Relaxed structures from a DFT study of these cases:
- the reaction Hf* + Hacnac(g) → Hf(acnac)* + H* (on O) (acnac = 4-iminopent-2-en-2-olate) at a top Hf atom (originally bonded to 6 O) on bare monoclinic HfO2(-111)
- a top Hf atom (originally bonded to 6 O) carrying 1 acnac (the surface has 1 H on its O atoms; acnac = 4-iminopent-2-en-2-olate) on bare monoclinic HfO2(-111)

They can include metastable forms and reference structures, such as a clean host or a free molecule. Learned potentials proposed many of the starting structures, and made any amorphous part.

A slab (C5H9Hf36NO73), relaxed in r2SCAN+rVV10 with the first 36 atoms held:
124
Lattice="11.8704 0 0 -4.9449 11.0328 0 0 0 27.5" pbc="T T F"
O 7.925 3.174 6
O 2.319 6.852 6
O -3.286 10.529 6
O 10.59 0.415 6.448
O 4.985 4.093 6.448
O -0.62 7.771 6.448
O 4.385 0.5 6.553
O -1.22 4.177 6.553
O 5.045 7.855 6.553
O 8.164 0.628 6.949
Hf 9.442 2.306 6.904
O 2.559 4.306 6.949
Hf 3.837 5.984 6.904
O -3.046 7.983 6.949
Hf -1.768 9.662 6.904
O 1.771 1.988 7.136
O 8.036 5.665 7.136
O 2.431 9.343 7.136
Hf 3.791 2.556 7.16
Hf -1.815 6.234 7.16
Hf 4.451 9.911 7.16
Hf 6.25 0.095 7.445
Hf 0.579 0.316 7.425
Hf 0.645 3.773 7.445
Hf 6.844 3.994 7.425
Hf 6.91 7.45 7.445
Hf 1.239 7.671 7.425
O 5.826 2.099 7.943
O 0.221 5.776 7.943
O 6.486 9.454 7.943
O -0.571 2.208 8.154
O 5.695 5.886 8.154
O 0.089 9.564 8.154
O 8.513 3.061 8.492
O 2.908 6.738 8.492
O -2.697 10.416 8.492
O 3.735 2.896 9.121
O -1.873 6.548 9.13
O 4.394 10.264 9.132
O 6.64 0.169 9.497
O 1.024 3.858 9.502
O 7.299 7.532 9.495
O 0.231 0.276 9.737
O 6.49 3.942 9.73
O 0.891 7.62 9.729
Hf 5.504 2.02 10.039
Hf -0.119 5.695 10.03
Hf 6.139 9.391 10.025
O 4.225 0.423 10.202
O 4.873 7.792 10.178
Hf -0.294 2.257 10.325
O -1.388 4.103 10.259
Hf 5.983 5.918 10.266
Hf 0.382 9.591 10.271
Hf 8.523 3.505 10.52
Hf 2.937 7.229 10.495
O -1.573 9.021 10.547
Hf -2.663 10.878 10.466
O 9.65 1.673 10.585
O 4.045 5.359 10.581
Hf 2.778 3.773 10.717
Hf -2.84 7.434 10.729
Hf 8.36 0.099 10.766
O 1.782 1.83 11.037
O 8.03 5.495 11.054
O 2.431 9.199 11.052
O 7.229 1.923 11.268
O 1.617 5.603 11.273
O -3.988 9.285 11.267
O 4.481 2.875 11.605
O -1.07 6.591 11.629
O 5.181 10.247 11.636
O 6.018 6.454 12.26
O 0.38 9.999 12.288
O -0.218 2.676 12.366
O 3.215 7.246 12.615
O -2.37 10.93 12.592
O 8.843 3.552 12.708
O 2.437 3.673 12.815
O -3.179 7.368 12.799
O 8.014 0.004 12.857
Hf 1.498 1.704 13.209
Hf 7.66 5.46 13.304
Hf 1.998 5.674 13.324
Hf -3.592 9.347 13.32
O 6.428 3.813 13.449
Hf 2.086 9.134 13.352
Hf 7.614 1.989 13.484
Hf 4.461 3.218 13.572
Hf -1.131 6.923 13.588
Hf 5.159 10.567 13.598
O 0.283 0.106 13.689
O 5.641 1.46 13.696
O 0.896 7.456 13.685
O 0.082 5.13 13.836
Hf 5.069 7.156 13.854
O 6.391 8.811 13.853
Hf -0.512 10.822 13.861
Hf -1.274 3.526 13.972
O 9.68 1.496 14.086
O 3.854 5.29 14.222
O -1.741 8.952 14.225
O 3.258 1.663 14.33
O -2.351 5.436 14.267
O 3.945 9.024 14.324
O 0.518 2.629 14.817
O 6.566 6.237 14.763
O 1.004 9.98 14.778
H 0.492 2.323 15.724
N 7.75 2.38 15.652
H 8.741 2.224 15.819
H 5.648 4.521 15.936
O 10.187 3.521 16.067
H 5.284 2.753 16.156
C 7.319 3.326 16.459
C 5.854 3.614 16.519
C 9.559 4.243 16.943
H -1.098 5.978 16.909
C 8.206 4.128 17.22
H 5.539 3.82 17.543
C -1.478 5.266 17.648
H 7.783 4.82 17.935
H -0.607 4.785 18.099
H -2.034 5.808 18.41

A slab (C5H9Hf36NO73), relaxed in r2SCAN+rVV10 with the first 36 atoms held:
124
Lattice="11.8704 0 0 -4.9449 11.0328 0 0 0 27.5" pbc="T T F"
O 7.925 3.174 6
O 2.319 6.852 6
O -3.286 10.529 6
O 10.59 0.415 6.448
O 4.985 4.093 6.448
O -0.62 7.771 6.448
O 4.385 0.5 6.553
O -1.22 4.177 6.553
O 5.045 7.855 6.553
O 8.164 0.628 6.949
Hf 9.442 2.306 6.904
O 2.559 4.306 6.949
Hf 3.837 5.984 6.904
O -3.046 7.983 6.949
Hf -1.768 9.662 6.904
O 1.771 1.988 7.136
O 8.036 5.665 7.136
O 2.431 9.343 7.136
Hf 3.791 2.556 7.16
Hf -1.815 6.234 7.16
Hf 4.451 9.911 7.16
Hf 6.25 0.095 7.445
Hf 0.579 0.316 7.425
Hf 0.645 3.773 7.445
Hf 6.844 3.994 7.425
Hf 6.91 7.45 7.445
Hf 1.239 7.671 7.425
O 5.826 2.099 7.943
O 0.221 5.776 7.943
O 6.486 9.454 7.943
O -0.571 2.208 8.154
O 5.695 5.886 8.154
O 0.089 9.564 8.154
O 8.513 3.061 8.492
O 2.908 6.738 8.492
O -2.697 10.416 8.492
O 3.728 2.882 9.126
O -1.871 6.549 9.128
O 4.383 10.257 9.138
O 6.638 0.162 9.501
O 1.029 3.853 9.498
O 7.293 7.532 9.497
O 0.233 0.277 9.726
O 6.484 3.939 9.731
O 0.897 7.62 9.729
Hf 5.517 2.015 10.049
Hf -0.121 5.689 10.027
Hf 6.126 9.395 10.022
O 4.227 0.425 10.229
O -1.391 4.104 10.249
O 4.882 7.785 10.213
Hf -0.299 2.253 10.296
Hf 5.987 5.913 10.274
Hf 0.38 9.586 10.268
Hf 8.508 3.495 10.525
Hf 2.939 7.219 10.497
O -1.581 9.023 10.541
Hf -2.666 10.877 10.465
O 9.652 1.669 10.567
O 4.036 5.356 10.566
Hf 2.778 3.767 10.721
Hf -2.847 7.429 10.726
Hf 8.349 0.119 10.8
O 1.77 1.825 11.06
O 8.028 5.494 11.053
O 2.433 9.197 11.073
O 7.228 1.916 11.281
O 1.618 5.594 11.277
O -3.994 9.296 11.262
O 4.501 2.907 11.61
O -1.059 6.6 11.619
O 5.18 10.26 11.636
O -0.222 2.704 12.329
O 6.001 6.355 12.295
O 0.362 9.945 12.289
O 3.218 7.239 12.617
O -2.389 10.938 12.596
O 8.83 3.547 12.659
O 2.427 3.655 12.831
O -3.189 7.37 12.786
O 8.01 -0.001 12.901
Hf 1.474 1.718 13.226
Hf 7.671 5.434 13.347
Hf 2.006 5.656 13.331
Hf 2.101 9.106 13.329
Hf -3.6 9.341 13.314
O 5.631 1.424 13.647
Hf 4.478 3.191 13.575
O 6.455 3.768 13.632
Hf -1.108 6.956 13.569
Hf 5.152 10.534 13.598
Hf 7.67 1.993 13.684
O 0.916 7.436 13.703
O 0.295 0.102 13.758
Hf -1.315 3.529 13.849
O 0.106 5.091 13.846
O 6.38 8.788 13.807
Hf -0.533 10.816 13.826
Hf 5.076 7.115 13.881
O 9.775 1.464 14.009
O 3.865 5.272 14.226
O -2.293 5.482 14.217
O -1.751 8.95 14.217
O 3.238 1.666 14.33
O 3.932 8.994 14.349
O 6.608 6.261 14.791
O 0.964 9.935 14.778
O 0.332 2.599 14.908
O 8.716 3.317 15.259
H 0.052 1.832 15.421
H 6.821 0.172 15.512
N 7.33 1.059 15.659
C 8.72 3.434 16.561
H 8.982 5.534 16.747
H -1.383 4.63 16.778
C 7.474 1.345 16.918
C 9.447 4.618 17.119
C 8.114 2.526 17.385
H 1.59 10.531 17.5
C 6.941 0.399 17.958
H 9.437 4.61 18.207
H 6.157 0.891 18.538
H 8.157 2.694 18.452
H 7.73 0.124 18.661

A slab (C5H9Hf36NO73), relaxed in r2SCAN+rVV10 with the first 36 atoms held:
124
Lattice="11.8704 0 0 -4.9449 11.0328 0 0 0 27.5" pbc="T T F"
O 7.925 3.174 6
O 2.319 6.852 6
O -3.286 10.529 6
O 10.59 0.415 6.448
O 4.985 4.093 6.448
O -0.62 7.771 6.448
O 4.385 0.5 6.553
O -1.22 4.177 6.553
O 5.045 7.855 6.553
O 8.164 0.628 6.949
Hf 9.442 2.306 6.904
O 2.559 4.306 6.949
Hf 3.837 5.984 6.904
O -3.046 7.983 6.949
Hf -1.768 9.662 6.904
O 1.771 1.988 7.136
O 8.036 5.665 7.136
O 2.431 9.343 7.136
Hf 3.791 2.556 7.16
Hf -1.815 6.234 7.16
Hf 4.451 9.911 7.16
Hf 6.25 0.095 7.445
Hf 0.579 0.316 7.425
Hf 0.645 3.773 7.445
Hf 6.844 3.994 7.425
Hf 6.91 7.45 7.445
Hf 1.239 7.671 7.425
O 5.826 2.099 7.943
O 0.221 5.776 7.943
O 6.486 9.454 7.943
O -0.571 2.208 8.154
O 5.695 5.886 8.154
O 0.089 9.564 8.154
O 8.513 3.061 8.492
O 2.908 6.738 8.492
O -2.697 10.416 8.492
O 3.743 2.909 9.119
O -1.867 6.566 9.129
O 4.394 10.263 9.134
O 6.645 0.176 9.499
O 1.027 3.862 9.502
O 7.3 7.541 9.493
O 0.227 0.276 9.739
O 6.486 3.941 9.736
O 0.895 7.626 9.731
Hf 5.503 2.02 10.037
Hf -0.117 5.7 10.029
Hf 6.142 9.391 10.024
O 4.218 0.423 10.161
O -1.389 4.108 10.228
O 4.868 7.791 10.163
Hf -0.303 2.265 10.337
Hf 5.985 5.923 10.269
Hf 0.38 9.6 10.27
Hf 8.526 3.522 10.511
Hf 2.94 7.229 10.5
Hf -2.665 10.885 10.464
O 9.643 1.674 10.581
O 4.054 5.352 10.608
O -1.563 9.029 10.571
Hf 2.775 3.769 10.713
Hf -2.839 7.44 10.73
Hf 8.365 0.097 10.768
O 1.771 1.837 11.027
O 8.034 5.514 11.034
O 2.429 9.198 11.063
O 7.229 1.922 11.284
O 1.618 5.606 11.273
O -3.985 9.288 11.269
O 4.445 2.805 11.612
O -1.072 6.582 11.629
O 5.185 10.242 11.641
O 6.046 6.521 12.245
O 0.415 10.104 12.278
O -0.236 2.685 12.376
O 8.88 3.575 12.643
O 3.226 7.247 12.62
O -2.37 10.944 12.583
O 2.429 3.678 12.814
O -3.168 7.378 12.806
O 8.031 0.028 12.863
Hf 1.494 1.721 13.191
O 6.396 3.853 13.233
Hf 7.666 5.464 13.29
Hf 1.99 5.672 13.322
Hf 2.096 9.15 13.345
Hf -3.58 9.36 13.32
Hf 7.644 2.046 13.429
Hf 4.47 3.247 13.561
Hf -1.125 6.92 13.587
O 0.894 7.47 13.641
Hf 5.165 10.573 13.603
O 0.291 0.115 13.705
Hf 5.082 7.166 13.844
O 5.723 1.529 13.89
O 0.091 5.118 13.874
O 6.403 8.82 13.881
Hf -0.496 10.852 13.867
Hf -1.34 3.514 14.036
O 9.681 1.496 14.116
O 3.86 5.277 14.214
O -1.717 8.983 14.209
O 3.28 1.666 14.295
O -2.348 5.445 14.253
O 3.948 9.034 14.322
O 6.555 6.203 14.749
O 0.523 2.588 14.844
O 1.007 9.976 14.777
O 8.123 3.163 15.209
H 0.357 1.972 15.563
H 5.702 4.305 15.89
H 5.799 2.541 16.232
C 7.642 3.616 16.326
N -1.245 3.84 16.281
C 6.16 3.531 16.522
H -0.263 3.951 16.513
C 8.448 4.154 17.299
C 9.864 4.214 17.277
H 5.874 3.732 17.552
H 7.963 4.515 18.195
C -1.365 4.748 18.531
H -0.278 4.7 18.482
H -1.662 5.79 18.676
H -1.707 4.194 19.406

A slab (C5H9Hf36NO73), relaxed in r2SCAN+rVV10 with the first 36 atoms held:
124
Lattice="11.8704 0 0 -4.9449 11.0328 0 0 0 27.5" pbc="T T F"
O 7.925 3.174 6
O 2.319 6.852 6
O -3.286 10.529 6
O 10.59 0.415 6.448
O 4.985 4.093 6.448
O -0.62 7.771 6.448
O 4.385 0.5 6.553
O -1.22 4.177 6.553
O 5.045 7.855 6.553
O 8.164 0.628 6.949
Hf 9.442 2.306 6.904
O 2.559 4.306 6.949
Hf 3.837 5.984 6.904
O -3.046 7.983 6.949
Hf -1.768 9.662 6.904
O 1.771 1.988 7.136
O 8.036 5.665 7.136
O 2.431 9.343 7.136
Hf 3.791 2.556 7.16
Hf -1.815 6.234 7.16
Hf 4.451 9.911 7.16
Hf 6.25 0.095 7.445
Hf 0.579 0.316 7.425
Hf 0.645 3.773 7.445
Hf 6.844 3.994 7.425
Hf 6.91 7.45 7.445
Hf 1.239 7.671 7.425
O 5.826 2.099 7.943
O 0.221 5.776 7.943
O 6.486 9.454 7.943
O -0.571 2.208 8.154
O 5.695 5.886 8.154
O 0.089 9.564 8.154
O 8.513 3.061 8.492
O 2.908 6.738 8.492
O -2.697 10.416 8.492
O 3.733 2.882 9.128
O -1.875 6.541 9.131
O 4.388 10.252 9.132
O 6.637 0.169 9.499
O 1.025 3.857 9.501
O 7.294 7.528 9.498
O 0.231 0.274 9.733
O 6.489 3.938 9.728
O 0.89 7.614 9.728
Hf 5.508 2.018 10.045
Hf -0.121 5.692 10.032
Hf 6.135 9.389 10.024
O 4.23 0.424 10.235
O 4.88 7.786 10.211
Hf -0.295 2.253 10.315
O -1.391 4.103 10.263
Hf 5.982 5.912 10.272
Hf 0.379 9.583 10.269
Hf 8.519 3.503 10.521
Hf 2.935 7.219 10.497
O -1.581 9.019 10.534
Hf -2.667 10.874 10.464
O 9.647 1.671 10.57
O 4.032 5.358 10.555
Hf 2.777 3.77 10.725
Hf -2.844 7.427 10.732
Hf 8.357 0.099 10.77
O 1.789 1.825 11.039
O 8.024 5.491 11.059
O 2.427 9.193 11.054
O 7.231 1.919 11.285
O 1.615 5.595 11.281
O -3.992 9.289 11.262
O 4.518 2.928 11.613
O -1.064 6.598 11.63
O 5.181 10.256 11.63
O -0.213 2.671 12.341
O 5.977 6.348 12.289
O 0.355 9.93 12.293
O 3.2 7.243 12.621
O -2.395 10.927 12.592
O 8.812 3.548 12.699
O 2.431 3.656 12.827
O -3.197 7.367 12.792
O 3.054 11.005 12.856
Hf 1.478 1.709 13.211
Hf 7.644 5.445 13.346
Hf 1.995 5.659 13.336
Hf 2.079 9.109 13.348
Hf -3.61 9.339 13.318
Hf 7.654 1.958 13.528
O 5.629 1.416 13.613
Hf 4.48 3.19 13.584
Hf -1.133 6.929 13.59
Hf 5.143 10.547 13.593
O 0.28 0.098 13.745
O 6.476 3.754 13.695
O 0.898 7.44 13.725
O 0.089 5.103 13.844
O 6.362 8.792 13.789
Hf -0.544 10.81 13.828
Hf -1.305 3.532 13.924
Hf 5.057 7.128 13.876
O 9.704 1.488 13.985
O 3.852 5.275 14.228
O -2.346 5.453 14.229
O -1.758 8.947 14.22
O 3.257 1.658 14.323
O 3.924 9.013 14.35
O 6.579 6.277 14.782
O 0.974 9.984 14.785
O 0.444 2.592 14.863
H 6.695 0.601 15.528
H 0.227 1.916 15.513
N 7.47 1.263 15.637
O 9.727 3.395 15.824
C 8.103 0.968 16.747
C 9.932 2.735 16.91
H 1.896 10.273 17.021
H 0.028 3.508 17.233
C 9.242 1.609 17.308
C 2.607 10.874 17.587
C -0.881 3.314 17.808
H 3.417 10.235 17.943
H -1.234 4.283 18.171
H 9.554 1.199 18.261
H 7.056 0.251 18.471
H -0.655 2.677 18.66
